Relaxed structures from a DFT study of Al on W's site at the 1/2⟨111⟩ 71° mixed dislocation in W (Im-3m)

They can include metastable forms and reference structures, such as a clean host or a free molecule. Learned potentials proposed many of the starting structures, and made any amorphous part.

The defect in the dipole's cell (AlW608), relaxed in PBEsol with the first 411 atoms held:
609
Lattice="37.532 0 -0.4553 1.2473 31.2353 0.4388 0 0 8.1959" pbc="T T T"
W 36.922 8.81 -0.157
W 25.342 1.913 -0.13
W 33.29 2.059 -0.055
W 29.279 4.149 -0.1
W 21.42 4.219 -0.142
W 37.208 4.397 -0.07
W 25.363 6.362 -0.116
W 33.159 6.452 -0.11
W 17.566 6.561 -0.118
W 29.231 8.595 -0.12
W 21.526 8.669 -0.101
W 17.797 11.057 -0.054
W 37.399 0.061 0.01
W 13.908 8.953 -0.039
W 6.756 9.249 0.12
W 10.371 11.446 0.058
W 6.653 13.708 0.131
W 2.994 11.273 0.212
W 22.564 31.059 0.244
W 3.523 6.744 0.343
W 30.574 30.956 0.372
W 3.838 2.419 0.469
W 34.691 28.949 0.456
W 7.911 0.322 0.568
W 7.907 4.784 0.565
W 15.943 0.062 0.672
W 20.04 2.066 0.737
W 11.978 2.424 0.666
W 35.546 11.012 0.735
W 27.98 1.911 0.811
W 24.043 4.155 0.781
W 31.907 4.207 0.823
W 16.131 4.413 0.751
W 27.957 6.356 0.797
W 20.171 6.474 0.792
W 35.771 6.537 0.798
W 12.288 6.76 0.789
W 24.091 8.611 0.802
W 31.803 8.641 0.783
W 16.423 8.842 0.838
W 20.313 10.959 0.836
W 35.968 2.169 0.872
W 12.826 11.303 0.92
W 16.62 13.393 0.892
W 16.709 17.959 0.935
W 9.076 9.259 1.008
W 9.16 13.718 0.997
W 12.926 15.843 0.955
W 9.161 18.182 1.005
W 5.337 20.39 1.029
W 12.977 20.359 0.983
W 1.452 22.523 1.033
W 16.852 22.491 0.982
W 9.16 22.655 1.008
W 13.052 24.835 1.013
W 5.264 24.85 1.003
W 1.271 26.945 0.972
W 17.036 26.93 1.043
W 9.16 27.111 1.008
W 5.193 29.272 0.968
W 13.122 29.267 1.047
W 5.451 11.428 1.072
W 1.678 13.475 1.123
W 5.385 15.907 1.051
W 1.591 18.018 1.079
W 21.138 28.942 1.104
W 1.912 8.925 1.174
W 25.244 30.956 1.188
W 2.36 4.516 1.311
W 6.277 6.861 1.318
W 33.258 31.059 1.315
W 2.561 0.18 1.399
W 6.558 2.53 1.437
W 37.383 29.07 1.386
W 10.575 0.283 1.526
W 14.682 2.297 1.61
W 10.719 4.663 1.593
W 22.698 1.971 1.667
W 30.627 1.967 1.747
W 26.66 4.128 1.707
W 18.784 4.309 1.671
W 34.549 4.293 1.742
W 22.768 6.404 1.702
W 30.556 6.389 1.712
W 14.949 6.658 1.708
W 26.66 8.584 1.707
W 18.968 8.748 1.732
W 34.368 8.715 1.682
W 11.452 9.096 1.848
W 15.3 11.17 1.795
W 15.421 15.735 1.838
W 7.911 11.514 1.931
W 11.654 13.638 1.864
W 7.902 15.95 1.929
W 11.69 18.141 1.892
W 15.507 20.279 1.878
W 7.886 20.421 1.924
W 4.017 22.598 1.932
W 11.729 22.629 1.912
W 15.649 24.765 1.923
W 7.863 24.883 1.917
W 3.912 27.032 1.891
W 11.777 27.084 1.933
W 7.839 29.327 1.903
W 4.376 9.074 2.019
W 4.16 13.613 1.998
W 4.102 18.114 1.963
W 15.78 29.173 1.978
W 19.877 31.177 2.043
W 0.517 11.131 2.072
W 27.909 30.916 2.146
W 0.861 6.637 2.158
W 35.952 31.177 2.249
W 5.245 0.282 2.342
W 1.129 2.289 2.257
W 5.096 4.655 2.27
W 9.261 2.533 2.429
W 13.256 0.18 2.469
W 17.369 2.176 2.541
W 9.531 6.867 2.54
W 25.342 1.913 2.602
W 29.279 4.149 2.632
W 21.42 4.219 2.59
W 13.451 4.529 2.555
W 25.363 6.362 2.616
W 33.159 6.452 2.622
W 17.566 6.561 2.614
W 29.231 8.595 2.612
W 21.526 8.669 2.631
W 36.922 8.81 2.575
W 37.399 0.061 2.742
W 33.29 2.059 2.677
W 37.208 4.397 2.662
W 13.908 8.953 2.693
W 17.797 11.057 2.678
W 14.137 13.515 2.74
W 10.371 11.446 2.79
W 10.42 15.925 2.807
W 14.206 18.062 2.78
W 6.628 18.173 2.849
W 10.435 20.409 2.82
W 6.588 22.644 2.835
W 14.294 22.57 2.815
W 2.66 24.786 2.824
W 10.456 24.877 2.831
W 6.541 27.09 2.815
W 2.529 29.18 2.769
W 10.478 29.326 2.844
W 6.756 9.249 2.852
W 2.994 11.273 2.944
W 6.653 13.708 2.863
W 2.88 15.809 2.904
W 2.798 20.323 2.869
W 14.401 27.02 2.856
W 18.451 29.062 2.905
W 22.564 31.059 2.976
W 3.523 6.744 3.075
W 30.574 30.956 3.104
W 3.838 2.419 3.201
W 34.69 28.949 3.188
W 7.911 0.322 3.3
W 7.907 4.784 3.297
W 15.943 0.062 3.404
W 11.978 2.424 3.398
W 27.98 1.911 3.543
W 20.04 2.066 3.469
W 24.043 4.155 3.513
W 16.131 4.413 3.483
W 27.957 6.356 3.529
W 20.171 6.474 3.524
W 35.771 6.537 3.53
W 12.288 6.76 3.521
W 24.091 8.611 3.534
W 31.803 8.641 3.515
W 35.546 11.012 3.467
W 35.968 2.169 3.604
W 31.907 4.207 3.555
W 16.423 8.842 3.57
W 20.313 10.959 3.568
W 16.62 13.393 3.624
W 9.076 9.259 3.741
W 12.826 11.303 3.652
W 9.16 13.718 3.729
W 12.926 15.843 3.687
W 16.709 17.959 3.667
W 9.161 18.182 3.737
W 12.977 20.359 3.715
W 16.852 22.491 3.714
W 9.16 22.655 3.74
W 13.052 24.835 3.745
W 5.264 24.85 3.735
W 1.271 26.945 3.704
W 9.16 27.111 3.74
W 5.193 29.272 3.7
W 5.451 11.428 3.804
W 5.385 15.907 3.783
W 1.591 18.018 3.811
W 5.337 20.39 3.761
W 1.452 22.523 3.765
W 17.036 26.93 3.775
W 21.138 28.942 3.835
W 13.122 29.267 3.779
W 1.912 8.925 3.906
W 1.678 13.475 3.855
W 25.244 30.956 3.92
W 2.36 4.516 4.043
W 6.277 6.861 4.05
W 33.258 31.059 4.047
W 2.561 0.18 4.131
W 37.383 29.07 4.118
W 6.558 2.53 4.169
W 10.576 0.283 4.258
W 14.682 2.297 4.342
W 10.719 4.663 4.325
W 22.698 1.971 4.399
W 26.66 4.128 4.439
W 18.784 4.309 4.403
W 22.768 6.404 4.434
W 30.556 6.389 4.444
W 14.949 6.658 4.44
W 26.66 8.584 4.439
W 34.368 8.715 4.414
W 30.627 1.967 4.479
W 34.549 4.293 4.474
W 18.968 8.748 4.464
W 15.3 11.17 4.526
W 11.452 9.096 4.58
W 11.655 13.638 4.596
W 15.421 15.735 4.57
W 11.69 18.141 4.624
W 15.507 20.279 4.61
W 11.729 22.629 4.644
W 7.863 24.883 4.649
W 3.912 27.032 4.623
W 7.839 29.327 4.635
W 7.911 11.514 4.663
W 4.16 13.613 4.73
W 7.902 15.95 4.661
W 4.102 18.114 4.695
W 7.886 20.421 4.656
W 4.017 22.598 4.664
W 15.649 24.765 4.655
W 11.777 27.084 4.665
W 15.78 29.173 4.71
W 4.376 9.074 4.751
W 0.517 11.131 4.804
W 19.877 31.177 4.775
W 0.861 6.637 4.89
W 27.908 30.916 4.878
W 1.129 2.289 4.989
W 5.096 4.655 5.002
W 35.952 31.177 4.981
W 5.245 0.282 5.074
W 13.256 0.18 5.201
W 9.261 2.533 5.161
W 25.342 1.913 5.334
W 17.369 2.176 5.273
W 21.42 4.219 5.322
W 13.451 4.529 5.287
W 25.363 6.362 5.348
W 17.566 6.561 5.346
W 9.53 6.866 5.272
W 29.231 8.595 5.344
W 36.922 8.81 5.307
W 33.29 2.059 5.409
W 29.279 4.149 5.364
W 37.207 4.397 5.394
W 33.159 6.452 5.354
W 21.526 8.669 5.363
W 13.908 8.953 5.425
W 17.797 11.057 5.41
W 37.399 0.061 5.474
W 10.371 11.446 5.522
W 14.137 13.515 5.472
W 10.42 15.925 5.539
W 14.206 18.062 5.511
W 14.294 22.57 5.547
W 6.541 27.09 5.547
W 2.529 29.18 5.501
W 6.756 9.249 5.584
W 6.653 13.708 5.595
W 2.88 15.809 5.636
W 6.628 18.173 5.581
W 2.798 20.323 5.601
W 10.435 20.409 5.552
W 6.588 22.644 5.567
W 2.66 24.786 5.556
W 10.456 24.877 5.563
W 14.401 27.02 5.588
W 18.451 29.062 5.637
W 10.478 29.326 5.576
W 2.994 11.273 5.676
W 22.564 31.059 5.708
W 3.523 6.744 5.807
W 30.574 30.956 5.836
W 3.838 2.419 5.933
W 34.69 28.949 5.92
W 7.911 0.322 6.032
W 7.907 4.784 6.029
W 15.943 0.062 6.136
W 11.978 2.424 6.13
W 20.04 2.066 6.201
W 24.043 4.155 6.245
W 16.131 4.413 6.215
W 31.803 8.641 6.246
W 35.546 11.012 6.199
W 27.98 1.911 6.275
W 35.968 2.169 6.336
W 31.907 4.207 6.287
W 27.957 6.356 6.261
W 20.171 6.474 6.256
W 35.771 6.537 6.262
W 12.288 6.76 6.253
W 24.091 8.611 6.266
W 16.423 8.842 6.302
W 20.313 10.959 6.3
W 12.826 11.303 6.384
W 16.62 13.393 6.356
W 12.926 15.843 6.419
W 16.709 17.959 6.399
W 12.977 20.359 6.447
W 16.852 22.491 6.446
W 1.271 26.945 6.436
W 5.193 29.272 6.432
W 9.076 9.26 6.472
W 5.451 11.428 6.536
W 9.16 13.718 6.46
W 5.385 15.907 6.515
W 1.591 18.018 6.543
W 9.161 18.182 6.469
W 5.337 20.39 6.493
W 1.452 22.523 6.497
W 9.16 22.655 6.472
W 13.052 24.835 6.477
W 5.264 24.85 6.467
W 17.036 26.93 6.507
W 9.16 27.111 6.472
W 13.122 29.267 6.511
W 1.912 8.925 6.638
W 1.678 13.475 6.587
W 21.138 28.942 6.567
W 25.244 30.956 6.652
W 2.36 4.516 6.775
W 6.277 6.861 6.782
W 33.258 31.059 6.779
W 2.561 0.18 6.863
W 6.558 2.53 6.901
W 37.383 29.07 6.85
W 10.575 0.283 6.99
W 22.698 1.971 7.132
W 14.682 2.297 7.074
W 18.784 4.309 7.135
W 10.719 4.663 7.057
W 34.368 8.715 7.146
W 30.627 1.967 7.211
W 26.66 4.128 7.171
W 34.549 4.293 7.206
W 22.768 6.404 7.166
W 30.556 6.389 7.176
W 14.949 6.658 7.172
W 26.66 8.584 7.171
W 18.968 8.748 7.196
W 11.452 9.096 7.312
W 15.3 11.17 7.259
W 11.654 13.638 7.328
W 15.421 15.735 7.302
W 15.507 20.279 7.342
W 7.911 11.514 7.395
W 7.902 15.95 7.393
W 4.102 18.114 7.427
W 11.69 18.141 7.356
W 7.886 20.421 7.388
W 4.017 22.598 7.396
W 11.729 22.629 7.376
W 15.649 24.765 7.387
W 7.863 24.883 7.381
W 3.912 27.032 7.355
W 11.777 27.084 7.397
W 15.78 29.173 7.442
W 7.839 29.327 7.367
W 4.376 9.074 7.483
W 0.517 11.131 7.536
W 4.16 13.613 7.462
W 19.877 31.177 7.507
W 0.861 6.637 7.622
W 27.909 30.916 7.61
W 1.129 2.289 7.721
W 5.096 4.655 7.734
W 35.952 31.177 7.713
W 5.245 0.282 7.806
W 13.256 0.18 7.933
W 9.261 2.532 7.893
W 17.369 2.176 8.005
W 13.451 4.529 8.019
W 9.531 6.866 8.004
W 14.137 13.515 8.204
W 14.206 18.062 8.244
W 2.529 29.18 8.234
W 10.42 15.925 8.271
W 6.628 18.173 8.313
W 2.798 20.323 8.333
W 10.435 20.409 8.284
W 6.588 22.644 8.299
W 14.294 22.57 8.279
W 2.66 24.786 8.288
W 10.456 24.877 8.295
W 14.401 27.02 8.32
W 6.541 27.09 8.279
W 10.478 29.326 8.308
W 2.88 15.809 8.368
W 18.451 29.062 8.369
W 33.022 10.915 -0.154
W 36.725 13.341 -0.214
W 25.385 10.831 -0.106
W 29.192 13.068 -0.135
W 21.614 13.178 -0.065
W 26.283 24.363 0.163
W 22.369 26.71 0.158
W 26.56 28.704 0.284
W 30.723 26.582 0.447
W 35.299 20.107 0.645
W 34.958 24.601 0.557
W 31.716 13.127 0.75
W 35.431 15.555 0.689
W 31.66 17.627 0.718
W 31.44 22.163 0.695
W 27.934 10.819 0.79
W 24.132 13.101 0.823
W 27.919 15.287 0.785
W 24.167 17.602 0.848
Al 27.91 19.717 0.783
W 20.401 15.505 0.875
W 20.525 20.069 0.917
W 24.374 22.142 0.865
W 20.872 24.58 1.004
W 25.102 26.575 1.117
W 29.261 28.706 1.278
W 29.546 24.369 1.405
W 33.46 26.722 1.404
W 37.806 20.227 1.523
W 33.904 22.311 1.541
W 37.581 24.701 1.461
W 34.229 13.222 1.635
W 37.92 15.685 1.57
W 34.139 17.765 1.592
W 30.387 19.807 1.65
W 30.483 10.849 1.685
W 22.843 10.88 1.73
W 26.659 13.06 1.709
W 30.435 15.331 1.667
W 26.656 17.507 1.724
W 26.745 21.991 1.705
W 19.112 13.28 1.779
W 22.897 15.398 1.758
W 19.202 17.847 1.821
W 22.999 19.937 1.797
W 19.4 22.396 1.875
W 23.531 24.478 1.921
W 19.689 26.826 1.962
W 23.842 28.815 2.047
W 27.913 26.449 2.148
W 31.981 28.82 2.246
W 36.145 26.841 2.33
W 36.43 22.428 2.417
W 32.296 24.494 2.373
W 36.726 13.342 2.518
W 32.938 15.431 2.542
W 36.627 17.897 2.472
W 32.821 19.967 2.503
W 25.385 10.83 2.626
W 33.022 10.917 2.577
W 29.192 13.068 2.597
W 25.402 15.316 2.638
W 29.156 17.558 2.566
W 25.48 19.792 2.632
W 29.06 21.953 2.579
W 21.614 13.177 2.666
W 17.911 15.619 2.722
W 21.687 17.726 2.705
W 18.025 20.183 2.768
W 21.915 22.286 2.753
W 18.255 24.678 2.831
W 26.275 24.372 2.9
W 22.369 26.71 2.89
W 26.559 28.705 3.016
W 30.722 26.582 3.179
W 34.958 24.601 3.289
W 35.431 15.555 3.422
W 35.305 20.108 3.377
W 31.437 22.172 3.431
W 27.934 10.82 3.522
W 31.717 13.126 3.483
W 27.921 15.288 3.519
W 31.659 17.623 3.453
W 27.911 19.723 3.535
W 24.13 13.098 3.555
W 20.402 15.505 3.608
W 24.168 17.604 3.582
W 20.523 20.07 3.65
W 24.372 22.143 3.597
W 20.873 24.58 3.737
W 25.1 26.577 3.852
W 29.26 28.707 4.01
W 29.545 24.365 4.127
W 33.46 26.723 4.135
W 37.581 24.701 4.193
W 37.92 15.685 4.301
W 34.139 17.767 4.322
W 37.803 20.226 4.256
W 33.904 22.312 4.271
W 30.482 10.848 4.416
W 26.658 13.06 4.439
W 34.23 13.221 4.366
W 30.431 15.339 4.392
W 26.66 17.518 4.449
W 30.372 19.812 4.375
W 26.749 21.985 4.432
W 22.843 10.881 4.462
W 19.112 13.28 4.51
W 22.897 15.397 4.488
W 23.005 19.937 4.522
W 19.201 17.846 4.552
W 19.398 22.397 4.606
W 23.533 24.479 4.652
W 19.689 26.826 4.694
W 23.842 28.814 4.779
W 27.912 26.448 4.881
W 31.981 28.819 4.978
W 36.43 22.429 5.15
W 32.295 24.495 5.108
W 36.144 26.841 5.062
W 36.627 17.897 5.206
W 32.816 19.966 5.238
W 33.022 10.917 5.31
W 29.192 13.068 5.331
W 36.725 13.342 5.251
W 32.937 15.431 5.276
W 29.167 17.527 5.314
W 29.062 21.995 5.33
W 25.386 10.83 5.358
W 21.613 13.178 5.399
W 25.405 15.322 5.373
W 21.687 17.728 5.438
W 25.448 19.795 5.386
W 17.911 15.62 5.455
W 18.026 20.182 5.5
W 21.917 22.284 5.485
W 26.286 24.359 5.638
W 18.255 24.678 5.563
W 22.368 26.71 5.622
W 26.56 28.705 5.749
W 30.725 26.585 5.908
W 34.957 24.602 6.02
W 35.301 20.108 6.108
W 31.718 13.124 6.213
W 27.916 15.288 6.247
W 35.43 15.555 6.153
W 31.659 17.629 6.18
W 27.909 19.722 6.227
W 31.443 22.165 6.159
W 27.934 10.82 6.254
W 24.131 13.1 6.286
W 20.402 15.506 6.339
W 24.168 17.598 6.309
W 24.378 22.152 6.326
W 20.52 20.07 6.381
W 20.872 24.58 6.468
W 25.102 26.574 6.582
W 29.261 28.707 6.742
W 29.556 24.379 6.864
W 37.581 24.701 6.925
W 33.46 26.723 6.868
W 37.92 15.684 7.034
W 37.805 20.226 6.988
W 33.906 22.313 7.004
W 30.483 10.848 7.149
W 34.229 13.221 7.099
W 30.434 15.333 7.127
W 34.139 17.764 7.055
W 30.34 19.809 7.129
W 22.844 10.881 7.195
W 26.659 13.059 7.173
W 19.112 13.28 7.243
W 22.896 15.398 7.222
W 26.672 17.548 7.197
W 26.751 21.942 7.183
W 19.201 17.847 7.285
W 23 19.938 7.257
W 19.399 22.397 7.339
W 23.533 24.479 7.386
W 19.689 26.826 7.426
W 23.842 28.815 7.512
W 27.911 26.449 7.613
W 31.981 28.82 7.711
W 32.298 24.493 7.838
W 36.144 26.841 7.794
W 36.626 17.898 7.937
W 36.429 22.428 7.881
W 32.937 15.431 8.006
W 29.172 17.515 8.04
W 32.823 19.966 7.963
W 25.401 15.314 8.099
W 25.433 19.789 8.111
W 29.066 22.001 8.057
W 17.911 15.62 8.186
W 21.687 17.726 8.168
W 18.023 20.183 8.233
W 21.917 22.284 8.215
W 18.255 24.678 8.295
